Relaxed structures: Fm-3m SrO(100) on Fm-3m HfO2(110)

4 cells of SrO(100) on 3 of HfO2(110), with [001] along [001]; the film is strained by +3.8% and −2.1% in the plane and −0.1% along its normal. The learned potential PET-MAD placed the film on the substrate, for up to three pairs of terminations. DFT then relaxed up to 6 Å on each side of the interface, with the rest of the substrate held and the rest of the film rigid, and the same atoms of each slab alone.

The interface (33 Hf, 94 O and 28 Sr atoms), relaxed in r2SCAN+rVV10:
155
Lattice="0 5.0379 0 -10.6871 0 0 0 0 50.4" pbc="T T F"
O -8.905 1.212 7.234
O -5.343 1.212 7.234
O -1.781 1.212 7.234
O -8.905 3.824 7.231
O -5.343 3.824 7.231
O -1.781 3.824 7.231
Hf -7.124 5.034 7.489
Hf -3.561 5.034 7.489
Hf 0.001 5.034 7.489
Hf -8.904 2.517 8.886
Hf -5.342 2.517 8.886
Hf -1.779 2.517 8.886
O -10.686 1.262 9.059
O -7.124 1.262 9.059
O -3.561 1.262 9.059
O -10.685 3.763 9.057
O -7.123 3.763 9.057
O -3.56 3.763 9.057
O -8.905 1.262 10.839
O -5.343 1.262 10.839
O -1.78 1.262 10.839
O -8.905 3.783 10.838
O -5.343 3.783 10.838
O -1.781 3.783 10.838
Hf -7.126 0 10.91
Hf -3.563 0 10.91
Hf -0.001 0 10.91
O -7.125 1.26 12.624
O -3.562 1.26 12.624
O 0 1.26 12.624
Hf -8.906 2.519 12.624
Hf -5.343 2.519 12.624
Hf -1.781 2.519 12.624
O -7.125 3.779 12.624
O -3.562 3.779 12.624
O 0 3.779 12.624
Hf -7.125 0 14.405
Hf -3.562 0 14.405
Hf 0 0 14.405
O -8.906 1.26 14.405
O -5.343 1.26 14.405
O -1.781 1.26 14.405
O -8.906 3.779 14.405
O -5.343 3.779 14.405
O -1.781 3.779 14.405
O -7.125 1.26 16.186
O -3.562 1.26 16.186
O 0 1.26 16.186
Hf -8.906 2.519 16.186
Hf -5.343 2.519 16.186
Hf -1.781 2.519 16.186
O -7.125 3.779 16.186
O -3.562 3.779 16.186
O 0 3.779 16.186
Hf -7.125 0 17.968
Hf -3.562 0 17.968
Hf 0 0 17.968
O -8.906 1.26 17.968
O -5.343 1.26 17.968
O -1.781 1.26 17.968
O -8.906 3.779 17.968
O -5.343 3.779 17.968
O -1.781 3.779 17.968
O -7.125 1.26 19.749
O -3.562 1.26 19.749
O 0 1.26 19.749
Hf -8.906 2.519 19.749
Hf -5.343 2.519 19.749
Hf -1.781 2.519 19.749
O -7.125 3.779 19.749
O -3.562 3.779 19.749
O 0 3.779 19.749
Hf -0.007 5.035 21.437
Hf -7.091 0.046 21.501
Hf -3.583 0.057 21.489
O -8.875 1.46 21.54
O -5.337 4.038 21.503
O -1.814 4.021 21.508
O -5.347 1.524 21.62
O -1.815 1.497 21.555
O -8.875 3.985 21.55
O -0.008 1.081 23.22
O -0.019 3.549 23.205
O -7.144 1.024 23.408
O -3.538 1.009 23.404
Hf -8.87 2.396 23.428
O -7.101 3.516 23.447
Hf -1.811 2.373 23.497
O -3.57 3.505 23.461
Hf -5.342 2.352 23.664
Hf -10.683 4.872 24.731
O -9.015 1.151 25.121
O -9.013 3.696 25.142
Hf -7.187 4.86 25.098
Hf -3.512 4.854 25.084
O -1.692 1.135 25.166
O -1.674 3.702 25.196
O -5.315 1.118 25.276
O -5.336 3.732 25.32
O -7.674 4.904 27.134
O -3.085 4.894 27.221
Sr -8.437 2.367 27.288
Sr -2.93 2.365 27.412
Sr -0.572 4.889 27.826
O -0.166 2.371 27.921
Sr -5.434 4.893 27.88
O -5.21 2.373 28.111
O -0.321 4.89 30.225
O -8.276 2.371 30.319
Sr -0.233 2.372 30.329
Sr -8.209 4.891 30.317
Sr -5.614 2.372 30.359
O -2.813 2.37 30.37
O -5.617 4.891 30.422
Sr -2.981 4.89 30.417
Sr -8.259 2.372 32.906
O -5.587 2.372 32.906
Sr -2.915 2.372 32.906
O -0.244 2.372 32.906
O -8.259 4.891 32.906
Sr -5.587 4.891 32.906
O -2.915 4.891 32.906
Sr -0.244 4.891 32.906
O -8.259 2.372 35.478
Sr -5.587 2.372 35.478
O -2.915 2.372 35.478
Sr -0.244 2.372 35.478
Sr -8.259 4.891 35.478
O -5.587 4.891 35.478
Sr -2.915 4.891 35.478
O -0.244 4.891 35.478
Sr -8.259 2.372 38.049
O -5.587 2.372 38.049
Sr -2.915 2.372 38.049
O -0.244 2.372 38.049
O -8.259 4.891 38.049
Sr -5.587 4.891 38.049
O -2.915 4.891 38.049
Sr -0.244 4.891 38.049
O -8.266 2.371 40.622
Sr -5.583 2.372 40.621
O -2.922 2.371 40.622
Sr -0.24 2.372 40.621
Sr -8.255 4.891 40.621
O -5.594 4.89 40.622
Sr -2.911 4.891 40.621
O -0.251 4.89 40.622
O -5.588 2.366 43.094
O -0.245 2.366 43.094
O -8.26 4.885 43.094
O -2.917 4.885 43.094
Sr -8.261 2.369 43.161
Sr -2.917 2.369 43.161
Sr -5.589 4.888 43.161
Sr -0.245 4.888 43.161

The strained slab of Fm-3m SrO(100) alone (28 O and 28 Sr atoms), relaxed in r2SCAN+rVV10:
56
Lattice="0 5.0379 0 -10.6871 0 0 0 0 28.8" pbc="T T F"
Sr -8.258 2.375 6.729
Sr -2.914 2.375 6.729
Sr -5.586 4.894 6.729
Sr -0.242 4.894 6.729
O -5.585 2.374 6.787
O -0.242 2.374 6.787
O -8.257 4.893 6.787
O -2.913 4.893 6.787
O -8.258 2.375 9.24
O -2.914 2.375 9.24
O -5.586 4.894 9.24
O -0.242 4.894 9.24
Sr -5.586 2.376 9.267
Sr -0.242 2.376 9.267
Sr -8.257 4.895 9.267
Sr -2.914 4.895 9.267
Sr -8.257 2.377 11.829
O -5.585 2.377 11.829
Sr -2.913 2.377 11.829
O -0.241 2.377 11.829
O -8.257 4.895 11.829
Sr -5.585 4.895 11.829
O -2.913 4.895 11.829
Sr -0.241 4.895 11.829
O -8.257 2.377 14.4
Sr -5.585 2.377 14.4
O -2.913 2.377 14.4
Sr -0.241 2.377 14.4
Sr -8.257 4.895 14.4
O -5.585 4.895 14.4
Sr -2.913 4.895 14.4
O -0.241 4.895 14.4
Sr -8.257 2.377 16.972
O -5.585 2.377 16.972
Sr -2.913 2.377 16.972
O -0.241 2.377 16.972
O -8.257 4.895 16.972
Sr -5.585 4.895 16.972
O -2.913 4.895 16.972
Sr -0.241 4.895 16.972
O -8.264 2.375 19.545
Sr -5.581 2.376 19.544
O -2.92 2.375 19.545
Sr -0.237 2.376 19.544
Sr -8.253 4.895 19.544
O -5.592 4.894 19.545
Sr -2.909 4.895 19.544
O -0.248 4.894 19.545
O -5.586 2.37 22.017
O -0.243 2.37 22.017
O -8.258 4.889 22.017
O -2.915 4.889 22.017
Sr -8.258 2.374 22.084
Sr -2.915 2.374 22.084
Sr -5.587 4.893 22.084
Sr -0.243 4.893 22.084
